Relaxed structures from a DFT study of an interstitial N2 molecule in amorphous InGaZnO4 (cooled at 270 K/ps)

They can include metastable forms and reference structures, such as a clean host or a free molecule. Learned potentials proposed many of the starting structures, and made any amorphous part.

A periodic cell (Ga24In24N2O96Zn24), relaxed in r2SCAN:
170
Lattice="13.0094 0 0 0 13.0094 0 0 0 13.0094" pbc="T T T"
Ga 3.762 0.793 0
O 7.347 2.555 0.125
O 6.865 10.227 0.054
O 8.894 7.93 0.23
Ga 8.264 11.422 0.362
O 3.313 2.541 0.484
O 11.875 3.565 0.626
O 3.292 6.011 0.581
Zn 3.83 8.135 0.59
O 12.81 10.032 0.723
In 5.362 5.62 0.822
O 11.744 12.579 0.986
O 7.438 5.388 1.146
O 8.566 0.055 1.181
Zn 10.665 7.394 1.201
O 5.571 7.6 1.453
In 7.342 8.795 1.497
O 4.227 12.87 1.502
In 10.941 10.687 1.69
O 1.419 12.276 1.876
Ga 10.895 4.199 1.965
O 0.888 6.961 1.96
O 8.757 10.402 2.028
O 10.091 5.826 2.135
Zn 0.411 8.863 2.119
In 7.332 3.436 2.155
O 3.627 9.236 2.152
O 5.075 4.082 2.26
In 2.99 11.156 2.41
O 1.125 1.999 2.524
In 3.098 2.912 2.468
O 9.494 3.034 2.486
Zn 2.618 6.087 2.464
O 11.282 8.684 2.519
In 12.804 0.298 2.726
Zn 7.952 0.287 2.964
O 6.717 1.794 3.166
Zn 8.585 6.111 3.217
In 5.152 0.442 3.291
Ga 4.844 8.365 3.333
O 2.056 4.445 3.479
O 12.121 4.446 3.456
O 6.6 8.891 3.466
O 1.291 9.931 3.51
O 6.605 12.051 3.529
Zn 0.176 6.223 3.619
O 11.434 11.612 3.566
Ga 0.387 3.141 3.728
O 4.136 6.634 3.662
Zn 7.6 10.5 3.783
Zn 5.438 5.101 3.928
O 11.857 1.76 4.02
Ga 10.059 2.15 4.011
O 7.388 4.831 3.955
O 3.76 12.001 4.14
O 3.67 1.816 4.197
O 9.274 0.546 4.34
O 9.011 7.753 4.273
Ga 10.814 8.267 4.276
O 0.638 12.844 4.727
Zn 2.439 0.365 4.817
O 11.742 6.733 4.783
Ga 2.164 8.944 4.817
O 1.491 7.247 4.933
Ga 10.17 12.052 4.86
O 4.027 9.102 4.971
In 12.952 10.922 5.077
Zn 10.882 5.06 5.172
O 8.897 10.775 5.204
O 1.044 2.631 5.423
O 9.803 3.327 5.394
Zn 3.161 6.226 5.433
O 11.802 9.293 5.405
O 4.633 4.552 5.578
In 3.078 3.237 5.709
Zn 8.072 4.211 5.732
Zn 12.522 0.998 5.871
Ga 8.268 7.343 5.938
N 6.111 0.383 6.018
In 4.194 11.103 5.978
O 1.579 10.1 6.17
O 9.209 5.811 6.313
O 6.5 6.959 6.278
Zn 12.799 7.723 6.323
O 11.308 12.392 6.277
N 7.04 0.769 6.444
O 2.077 4.948 6.622
O 6.162 10.36 6.56
O 3.041 12.775 6.573
Ga 8.002 10.44 6.768
O 11.716 4.611 6.918
O 6.943 3.519 7.112
In 5.212 8.513 7.146
Zn 10.483 2.979 7.235
In 0.5 3.682 7.225
O 4.038 6.812 7.16
O 8.395 8.685 7.234
In 5.689 5.211 7.323
O 12.301 1.989 7.54
O 11.332 7.695 7.594
O 2.74 2.336 7.73
O 3.71 9.982 7.701
O 1.144 7.851 7.897
Zn 10.245 12.641 7.878
Ga 1.736 9.607 8.007
Ga 2.6 0.499 8.142
In 10.565 5.895 8.11
O 8.693 11.498 8.088
O 9.682 1.481 8.247
In 2.394 6.277 8.335
O 12.99 10.367 8.458
In 7.845 2.391 8.63
O 9.427 4.126 8.74
O 4.321 4.658 8.947
Zn 11.853 8.853 8.925
O 1.315 4.476 9.095
O 6.924 5.87 9.118
In 7.78 7.946 9.09
O 1.104 0.205 9.203
Ga 2.974 3.459 9.171
O 6.846 0.654 9.336
Zn 11.493 1.655 9.335
O 5.72 8.332 9.33
O 3.85 12.881 9.302
Zn 3.951 10.887 9.45
Ga 12.96 11.809 9.557
O 11.276 12.695 9.649
O 9.379 6.81 9.673
O 2.328 9.871 9.828
O 11.893 5.827 9.925
In 7.755 11.756 9.884
Ga 8.4 4.976 10.019
O 3.185 6.789 10.243
Ga 5.328 0.226 10.263
In 5.209 6.209 10.337
O 7.3 3.411 10.408
O 8.042 9.618 10.438
O 5.673 11.327 10.389
Ga 0.059 4.576 10.502
O 12.134 2.996 10.572
O 2.686 2.693 10.77
O 11.153 8.639 10.76
Zn 1.533 1.122 10.95
Ga 2.627 8.433 10.93
Ga 10.773 6.684 11.101
In 6.048 9.348 11.333
O 12.773 11.202 11.308
O 5.169 1.311 11.744
O 9.26 5.384 11.681
Zn 9.513 9.243 11.663
O 8.194 12.589 11.728
Ga 6.155 2.945 11.768
O 6.554 7.028 11.808
O 5.065 4.486 11.941
O 4.112 8.932 11.921
In 11.027 12.525 11.864
O 12.906 0.901 12.026
O 10.18 1.463 12.034
O 1.025 4.94 12.01
Zn 12.647 9.221 11.951
O 1.256 8.161 12.073
O 2.512 12.851 12.095
Ga 11.797 2.385 12.318
In 2.912 4.201 12.286
Ga 8.506 1.18 12.739
Ga 8.079 6.328 12.694
O 11.676 6.881 12.706
O 9.99 10.828 12.674
Zn 0.595 6.558 13.004
In 0.725 12.036 13.001

A periodic cell (Ga24In24N2O96Zn24), relaxed in HSE06:
170
Lattice="13.0094 0 0 0 13.0094 0 0 0 13.0094" pbc="T T T"
Ga 3.762 0.806 0.011
O 6.868 10.229 0.037
In 0.724 12.043 0.006
O 7.351 2.545 0.114
O 8.87 7.925 0.239
Ga 8.261 11.429 0.351
O 3.299 2.547 0.502
O 11.846 3.559 0.625
O 3.297 6.002 0.573
Zn 3.874 8.152 0.579
O 12.791 10.033 0.723
In 5.342 5.598 0.842
O 11.758 12.576 1.002
O 7.404 5.346 1.094
O 8.554 0.054 1.173
Zn 10.644 7.38 1.202
O 5.589 7.581 1.433
In 7.33 8.81 1.477
O 4.22 12.882 1.512
In 10.936 10.691 1.689
O 1.415 12.241 1.889
Ga 10.887 4.194 1.973
O 0.885 6.963 1.954
O 8.754 10.407 2.008
In 7.341 3.437 2.143
O 10.072 5.814 2.143
Zn 0.396 8.861 2.114
O 3.663 9.261 2.135
O 5.058 4.074 2.27
In 3.005 11.159 2.418
O 1.127 1.983 2.54
In 3.085 2.913 2.482
O 9.492 3.034 2.502
Zn 2.621 6.093 2.452
O 11.262 8.687 2.514
In 12.815 0.287 2.739
Zn 7.946 0.302 2.957
O 6.699 1.802 3.132
In 5.15 0.448 3.287
Zn 8.602 6.114 3.268
Ga 4.846 8.37 3.329
O 6.599 8.899 3.432
O 2.035 4.45 3.451
O 12.116 4.429 3.46
O 1.3 9.91 3.508
O 6.601 12.071 3.54
Zn 0.191 6.203 3.616
O 4.15 6.637 3.649
O 11.432 11.602 3.569
Ga 0.387 3.13 3.733
Zn 7.593 10.512 3.77
O 7.39 4.822 3.947
Zn 5.436 5.08 3.934
O 11.865 1.749 4.023
Ga 10.069 2.148 4.017
O 3.767 12.001 4.142
O 3.665 1.819 4.202
O 9.287 0.543 4.318
O 9.019 7.753 4.305
Ga 10.82 8.263 4.272
O 0.635 12.827 4.739
Zn 2.443 0.351 4.832
O 11.755 6.736 4.77
Ga 2.167 8.932 4.82
O 1.511 7.233 4.921
Ga 10.168 12.049 4.861
O 4.023 9.107 4.954
In 12.963 10.901 5.043
Zn 10.899 5.062 5.187
O 8.88 10.79 5.207
O 1.057 2.642 5.427
O 9.811 3.319 5.401
Zn 3.172 6.215 5.428
O 11.799 9.296 5.396
O 4.632 4.54 5.588
In 3.091 3.221 5.732
Zn 8.081 4.208 5.734
Zn 12.508 0.981 5.878
N 6.105 0.413 6.04
Ga 8.281 7.345 5.971
In 4.206 11.09 5.967
O 1.559 10.077 6.167
O 9.221 5.809 6.312
O 6.516 6.958 6.311
Zn 12.795 7.727 6.323
O 11.28 12.406 6.284
N 7.04 0.789 6.447
O 2.093 4.928 6.632
O 6.159 10.347 6.554
O 3.056 12.755 6.582
Ga 7.997 10.441 6.772
O 11.725 4.62 6.931
O 6.952 3.532 7.128
Zn 10.48 2.989 7.246
In 0.498 3.689 7.214
O 4.05 6.81 7.152
In 5.218 8.509 7.161
In 5.689 5.21 7.329
O 8.393 8.693 7.254
O 12.302 2.005 7.538
O 11.34 7.686 7.603
O 2.771 2.325 7.735
O 3.712 9.976 7.678
O 1.165 7.835 7.88
Zn 10.225 12.652 7.892
Ga 1.734 9.593 8.002
Ga 2.616 0.492 8.144
In 10.571 5.896 8.12
O 8.671 11.506 8.095
O 9.676 1.496 8.269
In 2.41 6.273 8.324
O 12.997 10.356 8.484
In 7.843 2.401 8.644
O 9.424 4.14 8.741
O 4.316 4.662 8.945
Zn 11.829 8.861 8.93
O 1.311 4.473 9.084
O 6.912 5.878 9.127
In 7.779 7.951 9.103
O 1.117 0.198 9.201
Ga 2.97 3.463 9.168
O 6.842 0.666 9.342
Zn 11.503 1.653 9.336
O 5.735 8.35 9.315
O 3.854 12.881 9.313
Zn 3.958 10.887 9.425
Ga 12.969 11.808 9.561
O 9.377 6.816 9.659
O 11.288 12.693 9.655
O 2.344 9.86 9.808
O 11.88 5.814 9.938
In 7.743 11.763 9.886
Ga 8.394 4.989 10.011
O 3.202 6.804 10.217
Ga 5.33 0.23 10.269
In 5.207 6.208 10.34
O 7.299 3.42 10.407
O 8.038 9.627 10.436
O 5.677 11.332 10.38
Ga 0.064 4.573 10.499
O 12.141 2.994 10.581
O 2.676 2.707 10.768
O 11.139 8.636 10.769
Ga 2.632 8.434 10.92
Zn 1.536 1.117 10.954
Ga 10.765 6.68 11.105
In 6.05 9.355 11.319
O 12.789 11.217 11.318
O 5.16 1.321 11.745
O 9.241 5.415 11.669
Zn 9.506 9.259 11.665
O 8.165 12.59 11.723
Ga 6.158 2.953 11.769
O 6.557 7.054 11.77
O 5.058 4.486 11.945
O 4.119 8.938 11.902
Zn 12.648 9.228 11.948
In 11.053 12.527 11.871
O 12.901 0.901 12.034
O 10.183 1.44 12.039
O 1.038 4.943 11.997
O 1.25 8.16 12.043
O 2.502 12.864 12.123
Ga 11.788 2.382 12.318
In 2.909 4.191 12.293
Ga 8.503 1.169 12.731
Ga 8.048 6.336 12.685
O 11.665 6.883 12.707
O 9.991 10.852 12.667
Zn 0.59 6.564 12.991
